Relaxed surfaces of LuSnPd2 (Fm-3m)

Miller indices refer to the conventional cell with roughly a = 6.7 Å. A slab's termination, or an adsorbate's site, needn't be the most stable one. Unless it was free, the lattice is the bulk crystal's, which may come from another functional.

A (110) slab (7 Lu, 14 Pd and 7 Sn atoms), relaxed in r2SCAN:
28
Lattice="4.7136 0 0 0 6.666 0 0 0 29.3808" pbc="T T F"
Lu 0 0 7.524
Sn 0 3.333 7.576
Pd 2.357 1.758 7.753
Pd 2.357 4.908 7.753
Sn 2.357 0 9.918
Pd 0 1.578 9.887
Pd 0 5.088 9.887
Lu 2.357 3.333 10.015
Lu 0 0 12.313
Sn 0 3.333 12.311
Pd 2.357 1.666 12.364
Pd 2.357 5 12.364
Sn 2.357 0 14.69
Pd 0 1.64 14.69
Lu 2.357 3.333 14.69
Pd 0 5.026 14.69
Pd 2.357 1.666 17.017
Pd 2.357 5 17.017
Lu 0 0 17.068
Sn 0 3.333 17.07
Lu 2.357 3.333 19.365
Sn 2.357 0 19.463
Pd 0 1.578 19.493
Pd 0 5.088 19.493
Pd 2.357 1.758 21.628
Pd 2.357 4.908 21.628
Sn 0 3.333 21.805
Lu 0 0 21.857

A (331) slab (14 Lu, 28 Pd and 14 Sn atoms), relaxed in r2SCAN:
56
Lattice="4.7136 0 0 0 20.5461 0 0 0 25.9451" pbc="T T F"
Lu 0 20.484 7.83
Pd 0 8.352 8.234
Pd 2.357 18.927 8.243
Sn 0 17.345 8.381
Sn 2.357 6.994 8.497
Pd 2.357 15.87 8.901
Lu 0 14.136 8.986
Pd 0 5.511 9.057
Lu 2.357 3.816 9.203
Pd 2.357 9.574 9.433
Sn 0 10.889 9.493
Pd 2.357 12.532 9.476
Pd 0 2.154 9.57
Sn 2.357 0.657 9.876
Pd 0 19.561 10.42
Lu 0 7.771 10.746
Lu 2.357 17.887 10.808
Pd 0 16.15 10.989
Pd 2.357 5.898 11.203
Sn 2.357 14.561 11.336
Sn 0 4.327 11.508
Pd 0 12.933 11.595
Lu 2.357 11.209 11.907
Pd 2.357 2.888 12
Lu 0 1.203 12.301
Pd 2.357 20.187 12.544
Pd 0 9.81 12.661
Sn 2.357 8.11 12.973
Sn 0 18.383 12.973
Pd 0 6.41 13.284
Pd 2.357 16.58 13.401
Lu 0 15.018 13.644
Pd 2.357 13.333 13.945
Lu 2.357 5.012 14.038
Pd 0 3.287 14.35
Sn 0 11.893 14.437
Sn 2.357 1.659 14.609
Pd 2.357 10.323 14.742
Pd 0 0.07 14.956
Lu 2.357 18.88 15.137
Lu 0 8.45 15.199
Pd 0 17.205 15.525
Sn 2.357 15.564 16.069
Pd 0 14.067 16.375
Pd 2.357 3.689 16.469
Sn 0 5.332 16.452
Pd 2.357 6.646 16.512
Lu 2.357 12.405 16.743
Pd 0 10.71 16.888
Pd 2.357 0.35 17.044
Lu 0 2.084 16.96
Sn 2.357 9.227 17.448
Sn 0 19.422 17.564
Pd 0 7.869 17.711
Pd 2.357 17.84 17.702
Lu 0 16.283 18.115

A (531) slab (20 Lu, 40 Pd and 20 Sn atoms), relaxed in r2SCAN:
80
Lattice="8.1642 0 0 2.7214 16.1 0 0 0 26.5077" pbc="T T F"
Lu 8.05 0.122 7.845
Pd 4.251 9.231 7.986
Pd 2.587 1.077 8.12
Sn 5.392 1.889 8.186
Sn 6.839 9.946 8.21
Pd 8.07 2.798 8.735
Lu 2.744 3.76 8.698
Pd 9.41 10.88 8.701
Lu 4.152 11.854 8.66
Pd 6.913 12.527 9.202
Sn 9.554 13.562 9.244
Pd 5.556 4.434 9.256
Sn 8.155 5.538 9.292
Pd 4.091 14.571 9.518
Lu 5.426 7.349 9.62
Lu 6.862 15.391 9.61
Pd 2.629 6.41 9.748
Pd 8.155 8.256 10.099
Sn 2.698 9.14 10.202
Pd 6.792 0.258 10.311
Sn 1.347 1.19 10.478
Pd 4.054 2.106 10.744
Pd 5.395 10.144 10.716
Lu 8.192 11.024 11.103
Pd 2.821 11.842 11.123
Lu 6.796 3 11.226
Pd 1.448 3.893 11.179
Sn 5.443 12.899 11.526
Sn 4.056 4.863 11.589
Pd 6.674 5.935 11.683
Pd 8.097 13.919 11.773
Lu 2.757 14.575 12.131
Pd 5.538 15.636 12.112
Lu 1.332 6.608 12.181
Pd 4.126 7.65 12.198
Sn 6.826 8.53 12.628
Sn 5.389 0.487 12.76
Pd 9.725 9.342 12.828
Pd 8.191 1.103 12.949
Lu 4.138 10.374 13.238
Lu 2.665 2.276 13.269
Pd 6.776 11.547 13.559
Pd 5.243 3.308 13.679
Sn 9.579 12.163 13.747
Sn 8.142 4.12 13.88
Pd 2.678 5 14.31
Lu 5.472 6.042 14.327
Pd 3.987 13.114 14.395
Lu 6.768 14.175 14.377
Pd 9.592 14.831 14.735
Pd 8.294 6.715 14.825
Sn 2.748 7.787 14.918
Sn 4.082 15.851 14.981
Pd 5.356 8.757 15.329
Lu 8.172 9.651 15.281
Pd 3.983 0.808 15.385
Lu 6.776 1.626 15.405
Pd 1.408 2.506 15.792
Pd 2.749 10.544 15.763
Sn 5.456 11.46 16.029
Pd 8.176 12.392 16.197
Sn 4.105 3.51 16.305
Pd 6.813 4.394 16.409
Pd 4.175 6.24 16.759
Lu 1.378 5.301 16.887
Lu 2.663 13.359 16.898
Pd 5.434 14.179 16.99
Sn 6.813 7.112 17.216
Pd 8.055 0.123 17.305
Pd 9.411 8.216 17.251
Sn 8.135 15.188 17.264
Lu 2.652 0.796 17.848
Pd 5.558 1.77 17.807
Lu 4.059 8.89 17.81
Pd 6.897 9.852 17.773
Sn 8.128 2.704 18.298
Sn 9.576 10.761 18.321
Pd 4.216 11.573 18.388
Pd 2.553 3.419 18.522
Lu 6.917 12.528 18.663

A (211) slab (8 Lu, 16 Pd and 8 Sn atoms), relaxed in r2SCAN:
32
Lattice="4.7136 0 0 0 11.5459 0 0 0 24.7649" pbc="T T F"
Lu 0 11.464 7.723
Sn 0 5.735 7.758
Pd 0 2.901 7.935
Pd 0 8.569 7.871
Sn 2.357 1.844 8.831
Pd 2.357 4.67 8.781
Lu 2.357 7.551 8.849
Pd 2.357 10.478 8.849
Pd 0 0.89 10.329
Lu 0 3.822 10.42
Sn 0 9.547 10.385
Pd 0 6.709 10.604
Pd 2.357 8.516 11.522
Pd 2.357 2.693 11.597
Sn 2.357 5.68 11.644
Lu 2.357 11.419 11.598
Sn 0 2.017 13.121
Pd 0 5.004 13.168
Lu 0 7.824 13.167
Pd 0 10.727 13.243
Pd 2.357 0.988 14.16
Lu 2.357 3.875 14.345
Pd 2.357 6.807 14.436
Sn 2.357 9.696 14.379
Lu 0 0.147 15.916
Sn 0 5.853 15.934
Pd 0 8.765 15.916
Pd 0 3.028 15.984
Pd 2.357 4.796 16.83
Pd 2.357 10.674 16.894
Sn 2.357 1.962 17.007
Lu 2.357 7.779 17.042

A (531) slab (10 Lu, 20 Pd and 10 Sn atoms), relaxed in r2SCAN with the first 16 atoms held:
40
Lattice="8.1642 0 0 -1.3607 8.05 0 0 0 26.226" pbc="T T F"
Pd 4.082 7.59 11
Lu 4.082 2.07 11.282
Pd 2.721 4.6 11.564
Sn 1.361 7.13 11.845
Pd 1.361 1.61 12.127
Lu 0 4.14 12.409
Pd 6.804 6.67 12.69
Sn 6.804 1.15 12.972
Pd 5.443 3.68 13.254
Lu 4.082 6.21 13.536
Pd 4.082 0.69 13.817
Sn 2.721 3.22 14.099
Pd 1.361 5.75 14.381
Lu 1.361 0.23 14.662
Pd 0 2.76 14.944
Sn 6.804 5.29 15.226
Pd -0.184 1.446 7.883
Lu 6.743 3.939 8.007
Sn 5.398 0.897 8.39
Pd 5.384 6.467 8.417
Pd 4.116 3.413 8.893
Lu 2.682 6.004 8.984
Pd 2.789 0.517 9.396
Sn 1.394 3.02 9.438
Pd 0.017 5.485 9.844
Lu 0.043 0.01 10.156
Pd 6.779 2.586 10.469
Sn 5.418 5.079 10.738
Pd 5.409 7.749 15.559
Lu 5.312 2.259 15.728
Pd 4.09 4.922 16.058
Sn 2.675 7.302 16.491
Lu 1.489 4.165 17.003
Pd -0.036 6.794 17.034
Pd 2.706 1.424 17.447
Sn 0.016 1.321 17.511
Pd 6.798 3.806 17.516
Pd 5.564 0.984 18.035
Lu 5.469 6.342 18.041
Sn 4.228 3.397 18.55

A (310) slab (10 Lu, 20 Pd and 10 Sn atoms), relaxed in r2SCAN:
40
Lattice="6.666 0 0 0 10.5399 0 0 0 24.7259" pbc="T T F"
Sn 3.333 10.401 7.664
Lu 0 10.519 7.694
Pd 1.655 5.141 7.858
Pd 5.011 5.141 7.858
Lu 3.333 2.99 8.506
Sn 0 3.105 8.531
Pd 1.647 8.54 8.886
Pd 5.019 8.54 8.886
Sn 3.333 6.373 9.559
Pd 1.573 1.049 9.733
Pd 5.093 1.049 9.733
Lu 0 6.256 9.727
Pd 1.788 4.086 10.658
Pd 4.878 4.086 10.658
Sn 0 9.463 10.859
Lu 3.333 9.573 10.86
Pd 1.75 7.332 11.77
Pd 4.916 7.332 11.77
Sn 3.333 2.103 11.916
Lu 0 2.175 11.88
Lu 3.333 5.203 12.846
Sn 0 5.275 12.81
Pd 1.583 0.046 12.955
Pd 5.083 0.046 12.955
Lu 0 8.345 13.866
Sn 3.333 8.455 13.867
Pd 1.545 3.292 14.068
Pd 5.121 3.292 14.068
Lu 3.333 1.122 14.999
Pd 1.76 6.329 14.993
Pd 4.906 6.329 14.993
Sn 0 1.005 15.167
Pd 1.686 9.378 15.84
Pd 4.98 9.378 15.84
Sn 3.333 4.273 16.195
Lu 0 4.388 16.219
Pd 1.678 2.237 16.868
Pd 4.989 2.237 16.868
Lu 3.333 7.399 17.032
Sn 0 7.517 17.062

A (210) slab (14 Lu, 28 Pd and 14 Sn atoms), relaxed in r2SCAN with the first 20 atoms held:
56
Lattice="8.1642 0 0 -2.7214 12.1705 0 0 0 25.674" pbc="T T F"
Sn 2.721 2.434 11.346
Lu 4.082 5.477 11.346
Sn 5.443 8.519 11.346
Lu -1.361 11.562 11.346
Pd 0 1.826 12.092
Pd 1.361 4.868 12.092
Pd 2.721 7.911 12.092
Pd 4.082 10.953 12.092
Lu 5.443 1.217 12.837
Sn 6.804 4.26 12.837
Lu 0 7.302 12.837
Sn 1.361 10.345 12.837
Pd 2.721 0.609 13.582
Pd 4.082 3.651 13.582
Pd 5.443 6.694 13.582
Pd -1.361 9.736 13.582
Sn 0 0 14.328
Lu 1.361 3.043 14.328
Sn 2.721 6.085 14.328
Lu 4.082 9.128 14.328
Pd 6.659 2.609 7.92
Pd -0.218 5.45 7.901
Sn 5.316 4.93 8.254
Lu 4.04 1.797 8.38
Lu -1.352 7.944 8.365
Sn -0.086 10.995 8.376
Pd 1.366 1.206 9.248
Pd 2.767 4.227 9.22
Pd 4.146 7.276 9.255
Pd 5.482 10.331 9.283
Sn 1.407 6.693 9.736
Lu 2.672 9.747 9.749
Sn 6.82 0.575 9.752
Lu -0.024 3.67 9.917
Pd -0.002 9.05 10.53
Pd 4.14 0.036 10.557
Pd 5.354 3.009 10.608
Pd -1.381 6.179 10.595
Pd 6.745 2.398 15.117
Pd 0.002 5.555 15.144
Pd 1.381 8.425 15.079
Pd 2.81 11.596 15.066
Lu 0.024 10.934 15.757
Sn 4.065 1.859 15.922
Lu 5.492 4.858 15.925
Sn -1.407 7.911 15.938
Pd 1.356 1.228 16.426
Pd 2.682 4.274 16.391
Pd 4.018 7.329 16.419
Pd 5.397 10.377 16.454
Lu 6.845 0.637 17.294
Sn 0.086 3.61 17.298
Lu 1.352 6.66 17.309
Sn 2.848 9.675 17.42
Pd 0.218 9.155 17.773
Pd 1.505 11.995 17.754

A (210) slab (7 Lu, 14 Pd and 7 Sn atoms), relaxed in r2SCAN with the first 12 atoms held:
28
Lattice="6.666 0 0 -3.333 7.4529 0 0 0 24.9287" pbc="T T F"
Pd 1.667 0.745 10.601
Pd 5 0.745 10.601
Lu 0 5.962 11.346
Sn 3.333 5.962 11.346
Pd -1.667 3.726 12.092
Pd 1.667 3.726 12.092
Lu 0 1.491 12.837
Sn 3.333 1.491 12.837
Pd -1.667 6.708 13.582
Pd 1.667 6.708 13.582
Sn 0 4.472 14.328
Lu 3.333 4.472 14.328
Pd 1.707 2.084 7.861
Pd 4.959 2.084 7.861
Sn 0 7.396 8.253
Lu 3.333 7.415 8.373
Pd -1.619 5.28 9.216
Pd 1.619 5.28 9.216
Sn 0 3.014 9.768
Lu 3.333 3.009 9.851
Pd 1.593 2.244 15.141
Pd 5.073 2.244 15.141
Lu 3.333 0.083 15.914
Sn 3.333 7.42 15.869
Pd -1.647 5.178 16.397
Pd 1.647 5.178 16.397
Lu 0 3.012 17.277
Sn 3.333 3.098 17.335

A (311) slab (14 Lu, 28 Pd and 14 Sn atoms), relaxed in r2SCAN:
56
Lattice="8.1642 0 0 2.7214 9.0259 0 0 0 29.3092" pbc="T T F"
Sn 2.687 4.082 7.756
Pd 6.626 0.462 8.369
Pd 8.265 4.862 8.429
Lu 5.279 5.708 8.516
Lu 3.984 1.278 8.642
Pd 2.602 6.446 9.222
Pd 1.346 2.174 9.251
Sn 8.096 7.368 9.459
Sn 6.796 2.88 9.55
Pd 5.401 8.147 9.951
Pd 4.137 3.665 10.222
Lu 10.874 8.996 10.54
Lu 9.471 4.523 10.792
Pd 6.592 5.401 10.886
Pd 5.372 0.873 11.156
Sn 2.692 1.615 11.627
Sn 4.021 6.172 11.651
Pd 8.157 2.333 12.093
Pd 9.459 7.067 12.097
Lu 6.731 7.763 12.535
Lu 5.527 3.319 12.664
Pd 4.032 8.637 13.124
Pd 2.85 4.05 13.192
Sn 6.772 0.424 13.631
Sn 8.189 4.908 13.678
Pd 4.062 1.22 14.121
Pd 5.518 5.733 14.344
Lu 1.361 2.051 14.655
Lu 2.721 6.564 14.655
Pd 8.089 7.396 14.965
Pd 6.824 2.883 15.188
Sn 5.418 8.22 15.632
Sn 4.114 3.679 15.678
Pd 8.035 0.053 16.118
Pd 1.411 4.492 16.185
Lu 5.359 0.784 16.646
Lu 6.876 5.366 16.774
Pd 2.729 1.77 17.216
Pd 4.148 6.061 17.212
Sn 8.193 2.487 17.682
Sn 9.586 6.957 17.658
Pd 5.514 3.23 18.153
Pd 7.015 7.727 18.423
Lu 4.136 8.606 18.518
Lu 2.733 4.132 18.769
Pd 6.749 0.438 19.087
Pd 8.206 4.982 19.358
Sn 4.09 1.223 19.759
Sn 5.511 5.76 19.85
Pd 1.376 1.929 20.058
Pd 2.841 6.682 20.087
Lu 6.901 2.825 20.668
Lu 8.328 7.421 20.793
Pd 4.26 3.641 20.94
Pd 5.342 8.267 20.88
Sn 0.034 0.021 21.553
